Relaxed structures: amorphous As34Sb14Te52

A learned potential made each cell by melting and quenching, and DFT then relaxed it at 0 K.

A cell of the glass, with its volume free (As34Sb14Te52), relaxed in r2SCAN+rVV10:
100
Lattice="14.8467 0 0 0 14.8467 0 0 0 14.8467" pbc="T T T"
Te 5.905 14.473 0.005
Sb 9.911 1.713 0.18
Te 11.365 9.869 0.189
Sb 13.971 0.379 0.317
Te 5.842 4.207 0.337
As 0.683 9.381 0.33
Te 8.633 4.829 0.585
Te 3.366 11.453 0.559
Te 2.776 3.107 0.913
Te 12.161 3.135 1.218
Sb 13.896 11.419 1.184
Sb 9.789 11.978 1.508
Te 7.118 10.922 1.615
Te 2.202 0.477 1.702
Sb 7.674 8.139 1.764
Te 11.416 7.533 2.193
Te 4.909 7.657 2.261
Te 1.07 7.806 2.353
Te 5.852 2.688 2.683
Te 1.536 12.191 2.75
Te 8.616 14.558 3.261
Te 0.16 4.035 3.368
Sb 2.925 4.435 3.546
Te 12.774 14.446 3.512
As 4.636 9.906 3.57
Sb 12.584 9.658 3.752
Te 8.094 3.677 3.922
Te 10.134 10.941 4.144
Te 4.909 13.691 4.096
Te 11.402 5.355 4.166
Sb 2.039 9.478 4.423
As 7.225 12.589 4.54
Te 8.311 7.862 4.555
As 6.712 5.763 4.799
As 12.813 1.886 4.965
As 14.555 6.021 5.037
Te 14.172 12.577 4.987
As 1.474 0.545 5.264
As 10.139 14.146 5.46
Te 3.209 2.526 5.598
Te 2.185 6.797 5.849
Te 6.154 9.692 5.841
As 3.415 12.384 5.856
Te 12.401 8.709 6.433
Te 10.605 1.667 6.469
As 14.267 0.817 6.647
As 11.301 6.29 6.602
As 13.713 4.552 6.89
Te 7.996 13.541 6.929
As 7.24 5.225 7.156
Te 2.593 14.329 7.387
Te 1.119 9.661 7.747
As 9.129 6.71 7.808
Te 4.932 11.529 7.786
As 11.439 11.794 7.769
As 0.254 2.744 7.907
Te 5.597 6.949 8.22
As 9.37 10.425 8.285
Te 14.496 6.263 8.7
As 5.423 1.843 8.774
Te 0.225 11.875 9.199
As 13.029 2.683 9.329
Te 2.945 4.47 9.252
Te 10.003 4.784 9.429
Te 11.153 13.952 9.402
As 12.756 10.628 9.533
Te 2.758 8.618 9.804
As 3.197 1.969 9.91
As 6.721 3.556 9.951
As 8.364 11.858 10.031
As 10.143 8.99 10.238
Te 6.669 0.107 10.311
As 6.552 10.196 10.292
As 5.128 5.409 10.389
As 11.898 6.309 10.49
As 13.771 4.632 10.678
As 7.868 8.101 10.723
Te 13.615 0.601 10.874
As 11.914 12.21 11.271
Te 3.893 12.515 11.282
Sb 1.913 10.504 11.744
As 9.853 10.912 11.793
Te 14.07 8.446 11.862
Sb 1.377 6.513 12
Sb 6.596 2.142 12.282
Te 10.11 2.596 12.342
Te 3.756 2.296 12.438
As 8.886 4.934 12.781
Te 0.253 1.932 12.949
Sb 5.911 10.658 12.871
Te 10.985 6.492 13.102
Te 3.392 8.255 13.088
Te 7.804 8.447 13.341
Te 7.609 12.981 13.291
Sb 13.138 4.195 13.545
Te 0.033 12.833 13.7
Sb 3.123 13.909 13.931
Te 11.418 14.305 14.167
As 13.771 7.769 14.428
As 0.337 5.741 14.484

A cell of the glass, with its volume free (As34Sb14Te52), relaxed in r2SCAN+rVV10:
100
Lattice="14.8549 0 0 0 14.8549 0 0 0 14.8549" pbc="T T T"
Te 10.246 7.02 0.483
Sb 10.467 1.006 0.761
Te 11.575 13.225 1.011
As 4.01 0.57 1.196
Te 7.583 7.922 1.184
Te 1.214 8.578 1.367
Te 11.257 9.41 1.436
Sb 6.355 5.289 1.699
Te 13.663 4.984 1.81
As 6.047 1.794 1.933
Te 7.662 14.585 1.95
Sb 2.451 5.952 1.951
Te 4.97 9.705 2.103
Te 0.288 1.251 2.356
Sb 10.699 4.412 2.408
As 2.02 12.614 2.529
As 2.716 2.18 2.615
Te 8.274 11.49 2.852
Sb 13.728 7.801 3.015
As 4.197 13.711 3.008
Te 11.346 1.723 3.398
Sb 9.119 8.922 3.643
Sb 2.383 10.174 3.659
Te 4.57 6.068 3.76
Te 8.096 4.185 3.867
Te 14.129 10.77 3.861
Sb 14.784 4.131 4.284
As 3.303 0.621 4.511
As 11.498 5.9 4.522
Te 5.625 1.889 4.632
As 6.251 11.473 4.556
Te 10.961 13.476 4.796
Sb 8.342 0.278 5
Te 0.747 6.777 4.995
As 10.723 10.863 5.24
As 0.651 13.567 5.423
Te 6.793 9.073 5.528
As 12.463 3.972 5.709
Te 9.171 6.088 5.799
Te 2.825 12.265 6.128
As 13.003 10.497 6.201
Te 7.177 13.036 6.566
Te 3.713 7.596 7.049
As 13.054 7.789 6.975
As 13.805 12.727 7.015
Te 0.522 0.736 7.14
Te 2.183 3.691 7.313
Te 6.222 4.449 7.343
Sb 9.155 10.593 7.432
Sb 11.729 14.411 7.586
Te 9.007 1.557 7.687
Te 13.337 5.24 7.842
Te 5.002 0.682 7.912
Te 10.515 7.991 7.873
As 1.054 10.153 7.886
As 2.067 6.087 8.481
As 4.367 3.131 8.674
As 5.671 6.644 8.678
Te 11.024 12.072 9.012
As 1.708 13.916 9.029
Sb 3.504 10.048 9.078
As 0.044 12.067 9.124
Te 14.143 8.66 9.24
As 7.107 1.168 9.497
Te 12.613 2.806 9.621
As 9.464 5.003 9.721
As 3.863 5.768 10.188
Te 7.934 13.697 10.427
Te 12.851 0.123 10.524
As 7.204 4.963 10.8
Te 1.42 2.422 10.881
Te 7.364 8.795 10.901
As 10.5 3.214 11.134
Te 2.748 12.005 11.148
As 0.612 14.809 11.09
Te 3.264 8.133 11.17
As 10.144 6.714 11.461
Te 13.662 5.71 11.781
Te 4.39 0.236 11.945
Te 9.524 10.216 12.089
As 7.539 2.91 12.193
Te 0.42 9.927 12.254
As 7.887 6.69 12.475
Te 5.78 11.35 12.668
As 11.2 4.912 12.843
As 8.012 14.088 13.041
Te 5.065 2.687 13.115
Te 11.536 12.55 13.177
Te 13.314 8.013 13.291
Te 1.302 5.225 13.377
As 1.882 2.674 13.454
As 8.178 11.686 13.823
As 5.66 13.798 13.826
Te 14.217 11.829 13.97
Te 12.598 2.287 14.083
Te 8.648 3.951 14.328
Sb 0.06 0.818 14.417
Sb 3.837 9.842 14.439
Te 4.091 5.951 14.513
Te 2.406 12.289 14.834

A cell of the glass, with its volume free (As34Sb14Te52), relaxed in r2SCAN+rVV10:
100
Lattice="14.7899 0 0 0 14.7899 0 0 0 14.7899" pbc="T T T"
As 9.668 7.693 0.145
Te 7.567 4.306 0.608
As 11.567 9.239 0.626
Te 12.723 12.513 0.824
Te 5.408 14.658 1.293
Te 8.278 11.407 1.423
Te 1.673 12.704 1.53
As 12.059 1.127 1.666
Te 2.877 3.647 1.692
As 4.368 10.259 1.986
As 0.302 3.828 2.248
Te 10.108 14.21 2.325
Te 11.2 3.575 2.355
Te 0.224 9.822 2.363
Te 9.492 6.678 2.586
As 13.628 7.487 2.667
Sb 6.586 8.936 2.725
Sb 2.91 8.126 2.812
As 2.522 1.126 2.957
As 13.743 0.245 3.29
Te 5.306 6.413 3.26
Sb 10.214 9.186 3.61
Te 7.036 2.506 3.715
Te 6.544 13.465 3.754
Te 0.588 5.907 3.902
As 0.403 2.08 4.084
As 11.34 12.781 4.215
Te 1.991 13.229 4.214
Sb 10.053 2.284 4.763
As 4.39 11.997 4.806
Te 3.921 2.207 4.937
Te 12.532 8.253 4.948
Te 12.563 3.769 5.08
As 12.258 0.031 5.27
As 6.534 9.856 5.283
As 6.398 0.662 5.526
Te 2.802 9.332 5.461
Te 8.342 4.248 5.815
Te 14.095 11.383 5.855
Te 9.343 12.355 5.907
Te 8.757 8.588 6.005
As 4.996 8.114 6.208
Te 8.79 0.096 6.847
Te 2.171 0.996 6.843
As 13.917 13.839 6.878
Te 4.5 13.001 7.245
As 1.385 3.78 7.312
As 11.933 10.708 7.261
Te 13.65 3.235 7.779
As 5.842 2.467 8.001
Te 1.365 6.607 7.958
Sb 13.116 6.224 8.127
Sb 6.721 11.281 8.141
Te 10.032 5.129 8.19
Te 5.289 4.987 8.275
Te 4.944 9.139 8.679
Te 12.205 12.965 8.685
Sb 0.879 10.132 8.758
As 3.722 1.428 8.943
Sb 7.797 6.805 8.854
Te 13.014 9.188 9.171
Te 9.264 9.549 9.439
As 2.466 3.502 9.555
Te 0.622 12.725 9.889
As 9.366 1.453 10.054
Te 6.74 1.179 10.183
Te 3.374 12.526 10.484
Sb 1.628 6.409 10.821
Te 0.851 1.839 10.902
Te 13.627 5.879 10.941
Te 6.747 12.205 10.86
Sb 12.855 2.753 11.302
Te 1.497 9.168 11.365
As 9.837 14.255 11.541
As 7.917 6.419 11.559
Te 10.448 7.45 11.631
Te 9.615 3.403 11.788
As 8.256 10.198 11.774
As 6.493 8.421 11.876
Te 5.211 4.853 12.019
Te 12.361 14.749 12.021
As 12.725 10.779 12.374
Sb 7.042 2.778 13.053
Te 3.282 12.818 13.233
Te 4.227 0.649 13.378
Sb 2.174 3.004 13.57
As 13.218 8.654 13.592
As 14.409 12.128 13.659
Te 9 0.286 13.915
Te 10.973 5.742 13.854
As 13.172 3.113 13.963
Te 0.056 5.156 13.982
As 10.93 11.257 14.114
Sb 7 13.039 14.346
As 6.437 8.321 14.35
As 4.275 9.517 14.396
Te 2.528 7.49 14.464
As 0.477 9.777 14.49
Te 0.195 1.261 14.582
Sb 5.275 5.897 14.733

A cell of the glass, with its volume free (As34Sb14Te52), relaxed in r2SCAN+rVV10:
100
Lattice="14.8146 0 0 0 14.8146 0 0 0 14.8146" pbc="T T T"
Te 14.331 0.718 0.145
Te 8.203 1.323 0.29
Te 5.586 9.585 0.52
Sb 5.327 1.161 0.71
Sb 14.586 7.252 0.82
As 12.169 11.443 0.808
Te 5.222 5.143 1.179
Sb 3.762 11.772 1.207
Te 10.726 13.5 1.586
Sb 14.623 12.476 1.689
As 3.108 3.716 1.776
Te 2.34 14.601 1.873
Sb 4.017 7.764 2.062
Te 12.381 3.19 2.294
As 11.103 7.305 2.444
As 14.661 1.7 2.572
Te 9.229 4.164 2.715
Te 8.445 7.206 3.007
Te 1.702 5.504 3.145
Te 6.006 13.785 3.168
Te 0.125 10.149 3.389
Te 2.975 10.3 3.554
Te 11.826 9.522 3.694
Te 7.786 9.912 3.689
As 3.753 0.048 4.007
As 3.765 2.556 3.993
Te 6.311 3.159 3.973
Te 10.95 1.18 4.05
Te 13.545 14.699 4.185
As 12.09 5.932 4.275
Te 5.461 7.61 4.65
Sb 7.347 0.76 5.123
As 9.973 4.958 5.106
Te 3.336 5.901 5.452
Te 10.367 13.509 5.623
Te 1.541 13.064 5.663
Te 0.153 3.217 5.812
Te 0.077 7.607 5.757
As 12.245 7.868 5.851
As 11.183 3.024 6.171
Sb 9.175 9.882 6.162
Sb 3.355 1.979 6.946
As 0.554 10.998 7.085
As 2.841 10.033 7.152
Te 5.557 0.201 7.3
Te 8.091 7.529 7.338
Te 7.294 11.713 7.28
Te 8.936 2.325 7.384
Sb 14.243 1.069 7.54
Sb 14.758 5.397 7.658
As 1.822 14.698 7.7
Te 11.954 5.494 8.075
Sb 10.414 14.685 8.139
As 6.024 9.067 8.179
Te 12.129 9.928 8.426
Te 4.6 6.752 8.644
As 2.268 8.01 8.555
As 9.075 12.43 9.05
Te 3.897 11.162 9.3
As 0.653 12.067 9.332
As 14.084 8.44 9.413
As 14.748 2.843 9.479
Te 12.817 12.439 9.545
Te 3.048 2.688 9.792
Te 12.066 2.914 9.9
Te 6.517 3.401 10.147
As 7.459 9.205 10.234
As 3.681 0.194 10.338
Te 8.825 5.145 10.253
As 2.693 9.139 10.718
As 7.584 13.317 10.804
As 0.394 10.126 10.86
Te 1.375 6.048 11.03
Te 10.522 7.632 11.079
As 13.195 6.879 11.214
Te 5.996 7.344 11.417
Te 12.649 0.684 11.653
As 0.203 1.914 11.77
Te 6.453 11.114 11.784
As 5.55 0.827 11.911
Te 1.628 14.509 11.913
As 9.326 3.468 12.17
As 10.56 11.315 12.15
As 9.56 13.601 12.295
As 5.575 4.337 12.483
Te 12.831 12.226 13.197
As 4.269 2.391 13.264
Te 13.33 8.529 13.327
Te 11.532 4.326 13.374
As 2.306 5.397 13.385
As 7.653 4.302 13.848
Te 5.152 13.733 13.757
Te 7.515 6.975 13.891
Sb 10.546 7.511 13.897
Te 2.195 7.906 14.318
Te 9.511 10.169 14.29
Te 1.418 11.331 14.428
Sb 11.661 1.707 14.62
Te 0.072 4.635 14.624
Sb 8.353 13.336 14.714

A cell of the glass, with its volume free (As34Sb14Te52), relaxed in r2SCAN+rVV10:
100
Lattice="14.889 0 0 0 14.889 0 0 0 14.889" pbc="T T T"
Te 11.766 1.894 0.17
Te 1.121 8.125 0.212
As 9.404 9.945 0.2
As 5.082 2.776 0.738
As 4.823 11.097 0.737
Te 7.563 14.431 0.858
Te 11.87 9.135 1.033
As 3.012 4.104 1.091
Te 0.403 14.857 1.181
As 2.439 11.613 1.345
Te 11.454 12.927 1.325
Sb 11.731 6.017 1.795
As 4.699 9.053 2.193
As 2.155 9.321 2.297
Te 7.967 9.633 2.345
As 9.774 14.756 2.252
Te 6.265 12.489 2.609
As 4.199 14.269 2.689
As 2.605 2.382 2.818
As 7.495 5.123 2.846
As 6.215 3.021 2.982
Te 14.113 6.761 3.234
Te 13.981 1.031 3.408
Te 11.364 3.608 3.647
As 2.669 12.552 3.593
As 0.474 3.284 3.729
Te 3.789 6.032 3.739
As 6.2 6.862 4.138
Te 13.442 12.181 4.148
Te 9.347 13.037 4.224
As 4.241 3.415 4.433
Te 4.438 10.765 4.484
As 11.817 9.898 4.653
Te 10.331 7.303 4.768
As 14.122 8.901 4.827
Te 5.147 0.351 4.927
Sb 8.913 4.455 5.044
Te 8.171 1.677 5.308
As 11.518 13.861 5.41
As 1.598 0.38 5.525
Sb 12.532 5.324 5.749
As 1.246 2.773 6.044
Te 7.483 10.122 5.985
Te 0.234 11.844 6.376
Te 6.653 5.998 6.622
Te 10.338 1.354 7.042
Te 1.17 6.127 7.032
As 14.662 14.373 6.968
Te 13.721 2.698 7.14
Sb 8.801 7.865 7.125
Te 3.496 0.019 7.32
Te 13.838 7.828 7.26
Te 11.484 10.182 7.26
As 10.469 12.672 7.344
Te 3.459 10.807 7.578
Te 10.829 4.907 8.121
Te 6.938 13.478 8.253
As 3.954 3.861 8.465
Sb 6.236 10.797 8.451
As 6.035 2.504 8.923
Te 1.095 14.501 9.201
As 9.064 0.868 9.309
Te 12.194 13.171 9.271
Sb 2.136 7.717 9.404
Sb 0.079 4.008 9.498
Te 4.536 6.206 9.656
Te 12.759 5.767 9.976
Te 7.466 4.432 10.052
Sb 2.638 11.903 10.08
As 2.845 2.654 10.356
Te 0.108 10.591 10.355
As 11.111 0.289 10.564
Te 9.65 7.942 10.573
As 9.444 2.875 10.794
Sb 9.216 10.731 10.898
Te 5.396 13.967 10.869
Te 4.021 9.413 11.042
As 5.121 1.73 11.113
Te 14.13 2.131 11.564
Te 0.923 6.264 11.655
Sb 3.182 4.545 12.248
Te 11.627 10.955 12.332
As 8.169 1.587 12.56
Te 9.616 14.221 12.574
Sb 12.195 3.741 12.848
Sb 6.95 8.009 12.802
As 10.591 7.065 12.855
Te 7.208 10.846 12.908
Te 0.473 11.391 13.021
Te 1.536 14.034 12.953
As 12.431 8.68 13.396
Te 4.172 13.766 13.594
Sb 3.138 9.601 13.708
Te 1.741 2.828 13.999
Te 6.47 4.465 14.186
Sb 13.025 14.4 14.352
Te 4.817 7.462 14.626
As 8.9 7.568 14.619
Te 8.868 3.057 14.669
Te 13.73 5.305 14.736

A cell of the glass, with its volume free (As34Sb14Te52), relaxed in r2SCAN+rVV10:
100
Lattice="14.9044 0 0 0 14.9044 0 0 0 14.9044" pbc="T T T"
Te 14.718 1.457 0.047
Te 14.375 12.743 0.403
As 14.844 5.534 0.499
Te 3.444 12.25 0.605
Sb 12.995 10.313 0.708
Te 3.466 2.905 0.829
Te 10.022 3.361 0.777
Te 2.335 8.177 0.936
Te 7.103 6.492 1.178
As 9.68 9.27 1.518
As 6.078 9.941 1.636
Te 6.926 12.45 1.61
Sb 9.438 0.728 1.738
Te 11.246 7.15 1.808
Sb 13.037 3.023 2.131
As 1.843 1.449 2.287
As 1.65 5.938 2.296
Te 11.131 11.153 2.698
Te 12.255 0.421 3.046
As 5.158 3.114 2.961
Sb 9.555 5.135 2.988
Sb 7.76 8.565 3.242
Te 0.066 9.365 3.22
Te 5.257 14.257 3.243
Te 4.167 9.825 3.402
As 14.502 6.774 3.518
Te 0.521 3.234 3.695
Te 5.184 5.504 4.103
Te 1.112 12.644 4.256
Te 3.632 1.682 4.508
Te 8.256 2.148 4.461
Te 11.868 4.293 4.576
As 7.433 14.528 4.719
As 12.914 9.811 4.839
Te 7.584 11.166 4.959
Sb 10.961 1.48 5.494
Te 13.563 12.329 5.452
As 2.245 10.741 5.668
As 5.467 9.849 5.767
As 0.343 6.436 5.863
As 2.581 7.468 5.983
Te 10.338 13.531 6.125
As 4.289 11.949 6.369
Te 3.851 5.204 6.535
Te 11.068 7.177 6.634
Te 14.323 0.93 6.698
Te 8.528 5.982 6.739
Te 14.035 8.448 7.017
Sb 9.264 10.009 6.989
As 6.471 14.521 7.025
As 14.778 3.545 7.201
Te 5.64 2.112 7.449
As 7.587 8.102 7.946
As 1.402 10.687 8.015
Te 2.399 14.136 8.109
As 8.798 14.379 8.108
As 1.988 8.26 8.297
Te 9.849 1.939 8.367
Te 12.694 4.29 8.533
As 14.659 14.094 8.68
As 3.537 11.765 8.777
Te 11.865 10.474 8.939
Te 7.733 11.506 8.917
Te 1.639 4.063 9.173
As 11.367 7.869 9.23
Te 4.407 8.503 9.372
Sb 7.455 2.573 9.867
Sb 3.994 1.335 9.999
As 9.032 8.198 9.997
Sb 14.513 5.795 10.186
Te 10.917 13.738 10.447
Te 6.392 14.809 10.501
As 9.79 11.302 10.635
Te 9.033 5.694 10.72
Te 14.232 0.673 10.817
Te 14.478 11.598 10.891
As 2.862 9.018 11.465
Te 4.969 3.504 11.831
As 5.344 11.644 11.888
As 1.919 12.114 11.986
Te 9.399 2.56 12.141
As 13.058 13.511 12.096
Te 6.219 7.717 12.24
Te 2.386 6.51 12.253
Te 13.349 4.432 12.378
Te 2.542 14.635 12.47
Te 11.94 8.2 12.599
Sb 8.665 14.554 12.81
Te 7.754 11.654 12.966
As 4.608 9.591 13.17
Sb 9.915 6.349 13.386
Te 11.165 10.741 13.428
As 4.698 13.459 13.53
Sb 7.171 3.391 13.696
Sb 0.879 3.724 13.695
As 0.593 7.491 13.978
As 7.967 8.099 14.131
As 1.374 11.269 14.255
Te 10.873 14.227 14.534
Te 6.869 0.826 14.877
